Relaxed point defects in Bi4Te3Se3 (R3m)

Each is one defect in a periodic cell, named by the atoms that it adds and removes. Nearby atoms may have rearranged, and its site needn't be the most stable one. Unless it was free, the lattice is the bulk crystal's, which may come from another functional.

W in place of one Bi atom (Bi27Se21Te21W, charge +3), relaxed in HSE06:
70
Lattice="-8.5274 -7.3849 0 2.1319 -11.0774 0 0 -2.4616 20.3108" pbc="T T T"
Bi -4.238 -7.384 0.039
Bi -2.038 -11.021 0.101
Bi -8.465 -7.468 0.1
Bi -2.22 -3.674 0.133
Bi -4.227 -14.804 0.204
Bi -6.393 -11.057 0.205
Bi -0.015 -7.364 0.199
Te -4.275 -9.835 1.832
Te -6.398 -13.528 1.918
Te -2.115 -13.532 1.899
Te -0.007 -9.827 1.854
Te -6.372 -6.159 1.865
Te -2.147 -6.16 1.874
Te -0.006 -2.407 1.882
Se -6.404 -16.011 4.709
Se -4.266 -12.32 4.709
Se -0.007 -12.315 4.704
Se -6.405 -8.618 4.713
Se -2.144 -8.628 4.712
Se -4.268 -4.933 4.714
Se -0.001 -4.921 4.709
Bi -6.407 -18.458 6.2
Bi -4.276 -14.763 6.205
Bi -6.413 -11.073 6.207
Bi -2.149 -11.067 6.202
Bi -4.282 -7.383 6.205
Bi -0.016 -7.385 6.198
Bi -2.147 -3.692 6.202
Se -4.286 -17.232 8.035
Se -6.42 -13.536 8.031
Se -2.151 -13.546 8.033
Se -4.276 -9.846 8.034
Se -0.021 -9.836 8.034
Se -2.151 -6.151 8.03
Se -0.016 -2.464 8.035
Bi -6.419 -15.992 9.908
Bi -2.157 -15.989 9.905
Bi -4.281 -12.303 9.91
Bi -0.017 -12.3 9.905
Bi -6.418 -8.611 9.916
Bi -2.154 -8.601 9.918
Bi -0.024 -4.921 9.905
Te -6.431 -18.441 11.655
Te -4.295 -14.753 11.656
Te -6.427 -11.073 11.659
Te -2.162 -11.056 11.658
Te -4.308 -7.363 11.669
Te -0.029 -7.365 11.667
Te -2.165 -3.672 11.654
Te -2.093 -13.509 14.884
Te -4.257 -9.877 14.891
Te -2.136 -6.175 14.888
Te 0.042 -2.475 14.891
Te -4.58 -17.055 15.171
Te -6.359 -13.922 15.189
Te 0.336 -9.706 15.2
Bi -2.09 -16.032 16.609
Bi -4.252 -12.309 16.631
Bi -0.012 -12.323 16.629
Bi -2.121 -8.674 16.613
Bi -6.385 -8.603 16.641
Bi 0.043 -4.9 16.611
W -6.329 -15.999 17.13
Se 0.338 -7.57 18.241
Se -6.358 -18.092 18.339
Se -4.567 -14.936 18.351
Se 0.013 -14.811 18.515
Se -2.125 -11.11 18.52
Se -6.402 -11.049 18.506
Se -4.239 -7.358 18.53

W in place of one Bi atom (Bi27Se21Te21W, charge +2, atomic moments summing to 1 μB), loosely relaxed in HSE06:
70
Lattice="-8.5274 -7.3849 0 2.1319 -11.0774 0 0 -2.4616 20.3108" pbc="T T T"
Bi -4.247 -7.39 0.029
Bi -4.24 -14.773 0.129
Bi -6.365 -11.08 0.102
Bi -2.06 -11.016 0.067
Bi -8.47 -7.462 0.071
Bi -0.01 -7.342 0.129
Bi -2.188 -3.67 0.085
Te -2.122 -13.539 1.827
Te -4.256 -9.833 1.806
Te -0.002 -9.833 1.797
Te -6.371 -6.137 1.82
Te -2.131 -6.135 1.825
Te -0.005 -2.42 1.819
Te -6.405 -13.526 1.866
Se -6.404 -16.012 4.739
Se -4.265 -12.318 4.739
Se -0.007 -12.317 4.737
Se -6.401 -8.617 4.741
Se -2.138 -8.624 4.741
Se -4.262 -4.933 4.742
Se -0.002 -4.922 4.741
Bi -6.41 -18.457 6.222
Bi -4.275 -14.762 6.225
Bi -6.411 -11.069 6.227
Bi -2.148 -11.068 6.225
Bi -4.28 -7.378 6.227
Bi -0.017 -7.383 6.222
Bi -2.145 -3.688 6.226
Se -4.283 -17.231 8.064
Se -6.412 -13.536 8.061
Se -2.151 -13.541 8.064
Se -4.277 -9.847 8.066
Se -0.02 -9.84 8.064
Se -2.15 -6.152 8.064
Se -0.014 -2.463 8.066
Bi -6.418 -15.99 9.933
Bi -2.155 -15.99 9.931
Bi -4.28 -12.3 9.936
Bi -0.017 -12.298 9.934
Bi -6.415 -8.61 9.94
Bi -2.153 -8.602 9.941
Bi -0.02 -4.918 9.931
Te -6.427 -18.442 11.681
Te -4.296 -14.754 11.683
Te -6.427 -11.069 11.686
Te -2.161 -11.057 11.687
Te -4.3 -7.363 11.691
Te -0.03 -7.366 11.691
Te -2.164 -3.675 11.683
Te -2.113 -13.538 14.889
Te -4.245 -9.872 14.912
Te -2.145 -6.178 14.896
Te 0.04 -2.487 14.892
Te -4.497 -17.077 15.151
Te -6.376 -13.909 15.152
Te 0.287 -9.717 15.155
Bi -4.272 -12.339 16.641
Bi -0.016 -12.33 16.607
Bi -6.367 -8.614 16.628
Bi -2.099 -8.636 16.646
Bi 0.029 -4.937 16.613
Bi -2.115 -16.021 16.654
W -6.379 -16.059 16.988
Se -6.394 -18.117 18.292
Se -4.565 -14.923 18.316
Se 0.312 -7.55 18.3
Se 0.045 -14.774 18.506
Se -6.388 -11.059 18.496
Se -2.13 -11.116 18.502
Se -4.247 -7.364 18.516

W in place of one Bi atom (Bi27Se21Te21W, charge +1, atomic moments summing to 1.9 μB), relaxed in HSE06:
70
Lattice="-8.5274 -7.3849 0 2.1319 -11.0774 0 0 -2.4616 20.3108" pbc="T T T"
Bi -4.265 -14.769 0.037
Bi -6.365 -11.093 0.035
Bi -2.086 -11.034 0.036
Bi -8.482 -7.446 0.031
Bi -4.262 -7.374 0.023
Bi -0.008 -7.352 0.051
Bi -2.188 -3.664 0.065
Te -0.009 -9.818 1.743
Te -6.412 -13.518 1.801
Te -2.124 -13.514 1.781
Te -4.269 -9.847 1.765
Te -6.406 -6.142 1.781
Te -2.135 -6.146 1.792
Te -0.007 -2.417 1.77
Se -6.388 -16.015 4.768
Se -4.248 -12.324 4.768
Se 0.014 -12.319 4.768
Se -6.385 -8.628 4.768
Se -2.122 -8.631 4.77
Se -4.251 -4.939 4.767
Se 0.01 -4.932 4.768
Bi -6.392 -18.465 6.247
Bi -4.26 -14.769 6.247
Bi -4.264 -7.385 6.249
Bi 0 -7.389 6.246
Bi -2.13 -3.694 6.248
Bi -6.393 -11.076 6.25
Bi -2.128 -11.076 6.25
Se -4.264 -17.237 8.094
Se -6.398 -13.543 8.093
Se -2.135 -13.545 8.093
Se -4.265 -9.855 8.092
Se -0.003 -9.846 8.094
Se -2.138 -6.156 8.091
Se 0 -2.469 8.091
Bi -6.399 -15.997 9.961
Bi -4.264 -12.307 9.965
Bi -0.001 -12.304 9.959
Bi -6.401 -8.614 9.963
Bi -2.137 -8.609 9.964
Bi -4.27 -4.92 9.958
Bi -0.004 -4.924 9.957
Te -6.414 -18.45 11.714
Te -4.281 -14.759 11.716
Te -6.415 -11.072 11.713
Te -2.145 -11.061 11.714
Te -4.287 -7.368 11.717
Te -0.017 -7.374 11.716
Te -2.149 -3.679 11.712
Te -2.128 -13.528 14.889
Te -4.279 -9.86 14.891
Te -2.159 -6.172 14.881
Te 0.011 -2.462 14.891
Te -4.511 -17.073 15.121
Te -6.377 -13.846 15.12
Te 0.234 -9.744 15.135
Bi -0.022 -12.301 16.648
Bi -6.406 -8.593 16.637
Bi -2.142 -8.64 16.623
Bi 0.004 -4.926 16.6
Bi -2.145 -15.999 16.65
Bi -4.281 -12.341 16.651
W -6.423 -16.013 16.885
Se -6.384 -18.134 18.31
Se -4.526 -14.906 18.327
Se 0.282 -7.525 18.264
Se 0.025 -14.811 18.498
Se -2.126 -11.086 18.495
Se -6.404 -11.047 18.47
Se -4.269 -7.372 18.506

W in place of one Bi atom (Bi27Se21Te21W, atomic moments summing to 2.7 μB), relaxed in HSE06:
70
Lattice="-8.5274 -7.3849 0 2.1319 -11.0774 0 0 -2.4616 20.3108" pbc="T T T"
Bi -4.28 -14.77 0.008
Bi -6.375 -11.091 -0.002
Bi -2.09 -11.04 0.044
Bi -8.515 -7.423 0.024
Bi -4.269 -7.377 0.025
Bi 0 -7.351 0.003
Bi -2.175 -3.669 0.032
Te -0.005 -2.421 1.743
Te -6.413 -13.52 1.777
Te -2.122 -13.528 1.76
Te -4.277 -9.841 1.763
Te -0.024 -9.843 1.757
Te -6.425 -6.136 1.77
Te -2.138 -6.132 1.765
Se -6.39 -16.016 4.775
Se -4.248 -12.325 4.773
Se 0.013 -12.321 4.773
Se -6.386 -8.628 4.774
Se -2.125 -8.63 4.776
Se -4.255 -4.941 4.773
Se 0.011 -4.934 4.773
Bi -6.396 -18.467 6.249
Bi -4.26 -14.771 6.249
Bi -0.001 -7.389 6.248
Bi -2.13 -3.696 6.249
Bi -6.394 -11.079 6.25
Bi -2.13 -11.077 6.25
Bi -4.266 -7.386 6.252
Se -4.267 -17.237 8.102
Se -6.398 -13.544 8.098
Se -2.135 -13.546 8.098
Se -4.266 -9.856 8.099
Se -0.004 -9.846 8.1
Se -2.138 -6.155 8.097
Se 0 -2.472 8.096
Bi -6.398 -15.997 9.969
Bi -4.264 -12.308 9.969
Bi 0 -12.305 9.965
Bi -6.4 -8.615 9.972
Bi -2.136 -8.609 9.969
Bi -4.271 -4.921 9.967
Bi -0.004 -4.923 9.964
Te -6.414 -18.451 11.724
Te -4.281 -14.758 11.726
Te -6.414 -11.071 11.721
Te -2.144 -11.063 11.718
Te -4.287 -7.37 11.727
Te -0.018 -7.374 11.724
Te -2.149 -3.679 11.719
Te -2.118 -13.525 14.891
Te -4.259 -9.86 14.884
Te -2.142 -6.175 14.884
Te 0.018 -2.47 14.891
Te -4.472 -17.102 15.1
Te -6.386 -13.802 15.111
Te 0.23 -9.74 15.122
Bi -2.147 -15.996 16.639
Bi -4.289 -12.323 16.641
Bi -6.407 -8.58 16.636
Bi -2.118 -8.637 16.634
Bi 0.014 -4.937 16.627
Bi 0.002 -12.287 16.653
W -6.392 -15.996 16.839
Se -6.38 -18.176 18.333
Se -4.502 -14.906 18.324
Se 0.232 -7.529 18.325
Se 0.003 -14.779 18.511
Se -6.405 -11.075 18.489
Se -2.13 -11.077 18.5
Se -4.268 -7.371 18.504

W in place of one Bi atom (Bi27Se21Te21W, charge -1, atomic moments summing to 3.3 μB), relaxed in HSE06:
70
Lattice="-8.5274 -7.3849 0 2.1319 -11.0774 0 0 -2.4616 20.3108" pbc="T T T"
Bi -4.284 -14.767 0.01
Bi -2.09 -11.038 0.047
Bi -8.515 -7.421 0.027
Bi -4.271 -7.375 0.023
Bi 0.001 -7.347 0.005
Bi -2.176 -3.669 0.033
Te -0.005 -2.42 1.749
Te -6.413 -13.516 1.785
Te -2.126 -13.527 1.76
Te -4.281 -9.836 1.765
Te -0.026 -9.836 1.759
Te -6.424 -6.135 1.771
Te -2.145 -6.132 1.766
Se -6.393 -16.012 4.799
Se -4.247 -12.319 4.797
Se 0.016 -12.313 4.801
Se -6.384 -8.619 4.8
Se -2.124 -8.622 4.801
Se -4.254 -4.936 4.798
Se 0.012 -4.925 4.799
Bi -6.391 -18.47 6.264
Bi -4.258 -14.778 6.26
Bi -6.389 -11.084 6.262
Bi -2.125 -11.082 6.262
Bi -4.264 -7.39 6.266
Bi 0 -7.394 6.261
Bi -2.127 -3.702 6.263
Se -4.266 -17.238 8.114
Se -6.398 -13.545 8.107
Se -2.139 -13.549 8.108
Se -4.266 -9.856 8.112
Se -0.006 -9.847 8.113
Se -2.137 -6.156 8.11
Se -0.003 -2.477 8.109
Bi -4.258 -12.307 9.948
Bi 0.008 -12.306 9.945
Bi 0.003 -4.925 9.949
Bi -6.392 -15.999 9.953
Bi -6.393 -8.618 9.952
Bi -2.131 -8.611 9.953
Bi -4.265 -4.922 9.95
Te -6.416 -18.459 11.701
Te -4.28 -14.761 11.704
Te -6.414 -11.079 11.698
Te -2.144 -11.071 11.693
Te -4.291 -7.377 11.703
Te -0.018 -7.382 11.704
Te -2.15 -3.685 11.701
Te -2.115 -13.523 14.892
Te -4.26 -9.862 14.885
Te -2.143 -6.174 14.88
Te 0.014 -2.471 14.888
Te -4.467 -17.106 15.095
Te -6.386 -13.794 15.096
Te 0.221 -9.742 15.112
Bi -2.15 -15.996 16.63
Bi -4.292 -12.322 16.632
Bi 0.002 -12.281 16.644
Bi -6.409 -8.581 16.627
Bi -2.121 -8.637 16.625
Bi 0.015 -4.939 16.616
W -6.396 -15.992 16.837
Se -6.38 -18.174 18.332
Se -4.505 -14.903 18.326
Se 0.223 -7.527 18.328
Se 0.002 -14.778 18.506
Se -6.408 -11.072 18.487
Se -2.132 -11.075 18.496
Se -4.268 -7.37 18.501
Bi -6.375 -13.555 20.308

Ru in place of one Bi atom (Bi27RuSe21Te21, charge -1), loosely relaxed in r2SCAN+rVV10:
70
Lattice="-8.5274 -7.3849 0 2.1319 -11.0774 0 0 -2.4616 20.3108" pbc="T T T"
Bi -4.258 -14.768 0.073
Bi -6.395 -11.074 0.07
Bi -2.131 -11.079 0.073
Bi 2.131 -11.076 0.067
Bi -4.26 -7.382 0.07
Bi 0.003 -7.384 0.076
Bi -2.128 -3.691 0.064
Te -4.281 -9.827 1.846
Te -0.015 -2.44 1.849
Te -6.399 -13.523 1.857
Te -2.141 -13.526 1.857
Te -0.017 -9.826 1.859
Te -6.407 -6.144 1.851
Te -2.142 -6.133 1.854
Se -6.369 -16.034 4.737
Se -4.245 -12.273 4.767
Se -0.025 -12.294 4.774
Se -6.383 -8.657 4.789
Se -2.181 -8.641 4.776
Se -4.249 -4.974 4.784
Se 0.058 -4.911 4.773
Bi -2.202 -11.113 6.238
Bi -6.432 -18.434 6.31
Bi -4.268 -14.844 6.311
Bi -6.394 -11.026 6.261
Bi -4.219 -7.432 6.272
Bi 0.054 -7.395 6.3
Bi -2.121 -3.703 6.259
Se -2.146 -13.569 8.085
Se -4.267 -9.839 8.09
Se -2.101 -6.177 8.075
Se 0.006 -2.448 8.099
Se -4.527 -17.052 8.287
Se -6.422 -13.886 8.281
Se 0.283 -9.665 8.296
Ru -6.402 -16.002 9.801
Bi -2.142 -15.986 9.982
Bi -4.283 -12.337 9.973
Bi 0.025 -12.29 9.974
Bi -6.405 -8.587 10.014
Bi -2.109 -8.642 9.976
Bi 0.017 -4.965 9.974
Te -4.558 -14.924 11.428
Te -6.413 -18.107 11.454
Te 0.272 -7.558 11.46
Te -6.424 -11.064 11.758
Te -2.153 -11.113 11.751
Te -4.242 -7.354 11.765
Te -2.133 -3.667 11.77
Te -4.257 -17.241 14.833
Te -6.38 -13.559 14.836
Te -2.138 -13.566 14.841
Te 0.023 -9.855 14.829
Te -2.092 -6.181 14.833
Te 0.016 -2.447 14.84
Te -4.248 -9.862 14.855
Bi -6.396 -16 16.634
Bi -2.13 -16.011 16.629
Bi -4.27 -12.312 16.641
Bi -0.01 -12.301 16.63
Bi -6.396 -8.605 16.639
Bi -2.123 -8.619 16.637
Bi 0.006 -4.916 16.627
Se -6.396 -18.458 18.497
Se -4.257 -14.773 18.497
Se 0.001 -14.764 18.494
Se -6.398 -11.069 18.501
Se -2.13 -11.076 18.501
Se -4.256 -7.384 18.498
Se 0.002 -7.378 18.495

Ru in place of one Bi atom (Bi27RuSe21Te21, charge +1, atomic moments summing to 1.7 μB), loosely relaxed in r2SCAN+rVV10:
70
Lattice="-8.5274 -7.3849 0 2.1319 -11.0774 0 0 -2.4616 20.3108" pbc="T T T"
Bi -4.288 -14.751 0.022
Bi -6.387 -11.092 0.008
Bi -8.5 -7.412 0.046
Bi -4.267 -7.373 0.036
Bi 0 -7.34 0.003
Bi -2.101 -11.034 0.06
Bi -2.174 -3.677 0.052
Te -6.428 -13.517 1.821
Te -2.137 -13.521 1.804
Te -4.285 -9.837 1.803
Te -0.021 -9.818 1.787
Te -6.408 -6.118 1.815
Te -2.133 -6.132 1.809
Te -0.009 -2.418 1.793
Se -6.388 -16.02 4.727
Se -4.249 -12.325 4.725
Se 0.014 -12.324 4.723
Se -6.386 -8.627 4.725
Se -2.124 -8.635 4.726
Se -4.245 -4.939 4.73
Se 0.013 -4.934 4.734
Bi -6.39 -18.467 6.234
Bi -4.259 -14.773 6.234
Bi -6.389 -11.081 6.238
Bi -2.125 -11.081 6.235
Bi -4.262 -7.388 6.236
Bi -0.001 -7.392 6.233
Bi -2.127 -3.696 6.241
Se -4.265 -17.241 8.102
Se -6.394 -13.544 8.098
Se -2.132 -13.549 8.104
Se -4.26 -9.855 8.11
Se -0.005 -9.851 8.106
Se -2.14 -6.162 8.101
Se 0.005 -2.477 8.106
Bi -6.396 -16.003 9.987
Bi -4.258 -12.313 9.991
Bi 0.006 -12.305 9.985
Bi -6.402 -8.624 9.993
Bi -2.132 -8.611 10.002
Bi -4.271 -4.924 9.987
Bi -0.002 -4.932 9.983
Te -6.411 -18.442 11.778
Te -4.286 -14.761 11.779
Te -6.415 -11.093 11.774
Te -2.13 -11.059 11.779
Te -4.302 -7.37 11.781
Te -0.004 -7.379 11.785
Te -2.147 -3.681 11.759
Te -2.106 -13.503 14.843
Te -4.273 -9.881 14.838
Te -2.168 -6.178 14.829
Te 0.031 -2.479 14.838
Te -4.527 -17.072 15.097
Te -6.389 -13.862 15.112
Te 0.281 -9.709 15.114
Bi -2.151 -15.981 16.634
Bi -4.266 -12.329 16.647
Bi 0.026 -12.305 16.632
Bi -6.405 -8.602 16.637
Bi -2.13 -8.623 16.618
Bi -0.022 -4.947 16.611
Ru -6.398 -16.005 16.781
Se -6.385 -18.115 18.28
Se -4.558 -14.937 18.277
Se 0.262 -7.54 18.264
Se 0.017 -14.771 18.504
Se -6.409 -11.064 18.473
Se -2.133 -11.088 18.479
Se -4.269 -7.36 18.494

Ru in place of one Bi atom (Bi27RuSe21Te21, charge +3, atomic moments summing to 1.7 μB), loosely relaxed in r2SCAN+rVV10:
70
Lattice="-8.5274 -7.3849 0 2.1319 -11.0774 0 0 -2.4616 20.3108" pbc="T T T"
Bi -4.296 -14.742 0.017
Bi -6.399 -11.086 0.028
Bi -4.274 -7.362 0.038
Bi -0.005 -7.345 0.015
Bi -2.099 -11.018 0.077
Bi -8.507 -7.42 0.072
Bi -2.2 -3.672 0.079
Te -6.417 -13.52 1.828
Te -2.151 -13.507 1.829
Te -4.308 -9.829 1.811
Te -0.022 -9.811 1.809
Te -6.419 -6.109 1.818
Te -2.141 -6.139 1.824
Te -0.01 -2.43 1.817
Se -6.377 -16.026 4.729
Se -4.247 -12.325 4.722
Se 0.014 -12.328 4.716
Se -6.387 -8.624 4.715
Se -2.128 -8.641 4.72
Se -4.238 -4.937 4.725
Se 0.021 -4.943 4.731
Bi -6.381 -18.469 6.233
Bi -4.252 -14.78 6.233
Bi -6.384 -11.085 6.234
Bi -2.119 -11.084 6.233
Bi -4.255 -7.392 6.226
Bi 0.004 -7.397 6.236
Bi -2.119 -3.699 6.244
Se -4.268 -17.239 8.108
Se -2.121 -13.556 8.115
Se -6.403 -13.549 8.101
Se -4.258 -9.857 8.123
Se -0.002 -9.867 8.117
Se -2.139 -6.174 8.109
Se 0.011 -2.49 8.121
Bi -6.394 -16.01 9.997
Bi -4.258 -12.315 9.993
Bi 0.004 -12.313 10.007
Bi -6.398 -8.632 10.005
Bi -2.125 -8.619 10.021
Bi -4.268 -4.931 9.998
Bi 0.002 -4.94 9.992
Te -6.406 -18.449 11.799
Te -4.283 -14.777 11.789
Te -6.409 -11.1 11.78
Te -2.139 -11.08 11.79
Te -4.293 -7.383 11.793
Te 0.007 -7.394 11.807
Te -2.143 -3.705 11.775
Te -2.101 -13.477 14.828
Te -4.283 -9.854 14.827
Te -2.176 -6.156 14.822
Te 0.021 -2.477 14.817
Te -4.535 -17.062 15.087
Te -6.369 -13.828 15.086
Te 0.278 -9.714 15.083
Bi -2.138 -15.96 16.605
Bi -4.253 -12.308 16.633
Bi 0.028 -12.308 16.627
Bi -6.433 -8.615 16.622
Bi -2.135 -8.626 16.596
Bi -0.007 -4.937 16.592
Ru -6.397 -15.987 16.756
Se -4.579 -14.929 18.244
Se 0.28 -7.539 18.227
Se -6.38 -18.092 18.264
Se -0.008 -14.785 18.481
Se -6.418 -11.058 18.46
Se -2.131 -11.075 18.473
Se -4.253 -7.359 18.465

Ru in place of one Bi atom (Bi27RuSe21Te21, charge -2, atomic moments summing to 0.7 μB), loosely relaxed in r2SCAN+rVV10:
70
Lattice="-8.5274 -7.3849 0 2.1319 -11.0774 0 0 -2.4616 20.3108" pbc="T T T"
Bi -6.396 -18.461 0.071
Bi -4.257 -14.765 0.076
Bi -6.393 -11.074 0.074
Bi -2.13 -11.078 0.074
Bi -4.26 -7.379 0.078
Bi 0.004 -7.383 0.08
Bi -2.125 -3.691 0.064
Te -6.398 -13.522 1.865
Te -2.14 -13.528 1.862
Te -4.281 -9.83 1.852
Te -0.017 -9.828 1.864
Te -6.408 -6.147 1.861
Te -2.139 -6.132 1.864
Te -0.016 -2.441 1.854
Se -6.368 -16.016 4.754
Se -4.23 -12.267 4.789
Se -0.016 -12.291 4.786
Se -6.388 -8.67 4.809
Se -2.184 -8.629 4.784
Se -4.255 -4.954 4.793
Se 0.051 -4.922 4.784
Bi -6.427 -18.444 6.317
Bi -4.266 -14.83 6.312
Bi -6.389 -11.054 6.287
Bi -2.178 -11.099 6.261
Bi -4.239 -7.423 6.276
Bi 0.039 -7.397 6.296
Bi -2.122 -3.706 6.264
Se -2.142 -13.559 8.092
Se -4.265 -9.842 8.082
Se -2.115 -6.182 8.078
Se 0.011 -2.446 8.1
Se -4.52 -17.063 8.282
Se -6.43 -13.892 8.283
Se 0.278 -9.681 8.291
Ru -6.406 -16.013 9.803
Bi -4.292 -12.348 9.945
Bi -2.139 -15.982 9.967
Bi 0.024 -12.282 9.957
Bi -6.402 -8.583 9.989
Bi -2.109 -8.637 9.963
Bi 0.017 -4.956 9.954
Te -4.56 -14.934 11.424
Te 0.266 -7.552 11.447
Te -6.4 -18.123 11.457
Te -6.431 -11.059 11.741
Te -2.158 -11.117 11.738
Te -4.236 -7.356 11.755
Te -2.136 -3.673 11.764
Te -4.256 -17.24 14.825
Te -6.374 -13.553 14.832
Te -2.136 -13.562 14.836
Te -4.248 -9.86 14.849
Te 0.019 -9.854 14.821
Te -2.088 -6.177 14.829
Te 0.014 -2.447 14.838
Bi -6.397 -16.001 16.626
Bi -2.13 -16.01 16.624
Bi -4.268 -12.311 16.642
Bi -0.012 -12.3 16.632
Bi -6.397 -8.607 16.637
Bi -2.124 -8.619 16.635
Bi 0.007 -4.915 16.627
Se -6.397 -18.457 18.496
Se -4.26 -14.777 18.497
Se 0.001 -14.764 18.494
Se -6.394 -11.065 18.502
Se -2.126 -11.071 18.502
Se -4.257 -7.385 18.497
Se 0.001 -7.379 18.495

Ru in place of one Bi atom (Bi27RuSe21Te21, atomic moments summing to 0.9 μB), loosely relaxed in r2SCAN+rVV10:
70
Lattice="-8.5274 -7.3849 0 2.1319 -11.0774 0 0 -2.4616 20.3108" pbc="T T T"
Bi -8.515 -7.407 0.028
Bi -4.271 -7.379 0.032
Bi -2.155 -3.681 0.017
Bi -2.098 -11.05 0.057
Te -6.422 -13.52 1.796
Te -2.125 -13.541 1.79
Te -4.282 -9.846 1.795
Te -0.023 -9.826 1.79
Te -6.414 -6.115 1.802
Te -2.135 -6.123 1.792
Te -0.009 -2.419 1.774
Se -6.393 -16.015 4.736
Se -4.248 -12.325 4.734
Se 0.012 -12.321 4.731
Se -6.389 -8.626 4.735
Se -2.129 -8.63 4.735
Se -4.251 -4.941 4.738
Se 0.013 -4.931 4.737
Bi -6.394 -18.467 6.24
Bi -4.261 -14.771 6.24
Bi -6.392 -11.079 6.245
Bi -2.127 -11.078 6.242
Bi -4.267 -7.386 6.247
Bi -0.004 -7.389 6.239
Bi -2.129 -3.696 6.244
Se -4.268 -17.242 8.116
Se -6.394 -13.544 8.11
Se -2.131 -13.546 8.111
Se -4.263 -9.856 8.118
Se -0.006 -9.844 8.114
Se -2.144 -6.155 8.11
Se 0.004 -2.474 8.111
Bi -6.398 -15.999 10.003
Bi -4.258 -12.311 10.004
Bi 0.007 -12.302 9.994
Bi -6.403 -8.619 10.007
Bi -2.136 -8.607 10.006
Bi -4.274 -4.921 9.999
Bi -0.004 -4.929 9.993
Te -6.412 -18.441 11.795
Te -4.287 -14.759 11.794
Te -6.416 -11.091 11.788
Te -2.126 -11.052 11.788
Te -4.303 -7.366 11.795
Te -0.011 -7.376 11.794
Te -2.148 -3.677 11.772
Te -4.265 -9.883 14.821
Te -2.158 -6.189 14.818
Te 0.025 -2.477 14.826
Te -2.095 -13.496 14.85
Te -4.501 -17.072 15.115
Te -6.384 -13.851 15.124
Te 0.262 -9.715 15.121
Bi -2.141 -15.979 16.624
Bi -4.269 -12.326 16.633
Bi 0.038 -12.298 16.642
Bi -6.407 -8.598 16.62
Bi -2.132 -8.624 16.618
Bi -0.019 -4.953 16.603
Ru -6.395 -16.006 16.748
Se -6.376 -18.128 18.283
Se -4.553 -14.942 18.253
Se 0.249 -7.545 18.271
Se 0.012 -14.762 18.512
Se -6.408 -11.078 18.474
Se -2.134 -11.089 18.479
Se -4.274 -7.366 18.494
Bi -4.279 -17.219 20.298
Bi -6.385 -13.557 20.282
Bi 0 -9.806 20.28

Ru in place of one Bi atom (Bi27RuSe21Te21, charge +2, atomic moments summing to 2.4 μB), loosely relaxed in r2SCAN+rVV10:
70
Lattice="-8.5274 -7.3849 0 2.1319 -11.0774 0 0 -2.4616 20.3108" pbc="T T T"
Bi -4.28 -14.757 0.035
Bi -6.395 -11.088 0.036
Bi -4.262 -7.369 0.034
Bi 0.001 -7.35 0.029
Bi -2.095 -11.035 0.071
Bi -8.499 -7.417 0.058
Bi -2.195 -3.677 0.079
Te -6.412 -13.517 1.834
Te -2.139 -13.514 1.835
Te -4.3 -9.834 1.809
Te -0.018 -9.818 1.806
Te -6.415 -6.127 1.823
Te -2.138 -6.141 1.83
Te -0.006 -2.42 1.812
Se -6.384 -16.02 4.722
Se -4.25 -12.325 4.721
Se 0.01 -12.324 4.715
Se -6.387 -8.626 4.718
Se -2.13 -8.639 4.717
Se -4.248 -4.939 4.723
Se 0.015 -4.935 4.723
Bi -6.389 -18.469 6.229
Bi -4.26 -14.775 6.231
Bi -6.391 -11.081 6.233
Bi -2.127 -11.08 6.232
Bi -4.262 -7.39 6.229
Bi -0.002 -7.393 6.227
Bi -2.127 -3.698 6.236
Se -4.267 -17.242 8.097
Se -2.126 -13.552 8.099
Se -6.402 -13.546 8.092
Se -4.261 -9.856 8.106
Se -0.004 -9.853 8.1
Se -2.138 -6.164 8.094
Se 0.004 -2.478 8.101
Bi -6.399 -16.003 9.98
Bi -4.26 -12.312 9.985
Bi 0.001 -12.309 9.982
Bi -6.402 -8.627 9.99
Bi -2.132 -8.611 9.998
Bi -4.271 -4.926 9.979
Bi -0.004 -4.934 9.976
Te -6.413 -18.445 11.775
Te -4.284 -14.767 11.774
Te -6.415 -11.097 11.77
Te -2.134 -11.061 11.777
Te -4.301 -7.371 11.779
Te -0.004 -7.379 11.783
Te -2.148 -3.685 11.757
Te -2.103 -13.487 14.843
Te -4.274 -9.86 14.839
Te -2.17 -6.168 14.833
Te 0.028 -2.485 14.832
Te -4.536 -17.07 15.101
Te -6.371 -13.849 15.108
Te 0.279 -9.711 15.101
Bi -2.134 -15.966 16.616
Bi -4.255 -12.31 16.641
Bi 0.024 -12.302 16.636
Bi -6.428 -8.616 16.631
Bi -2.135 -8.631 16.619
Bi -0.006 -4.939 16.606
Ru -6.381 -15.996 16.803
Se 0.291 -7.547 18.248
Se -6.375 -18.108 18.295
Se -4.572 -14.931 18.274
Se -0.007 -14.795 18.486
Se -6.412 -11.057 18.47
Se -2.125 -11.085 18.485
Se -4.258 -7.362 18.482
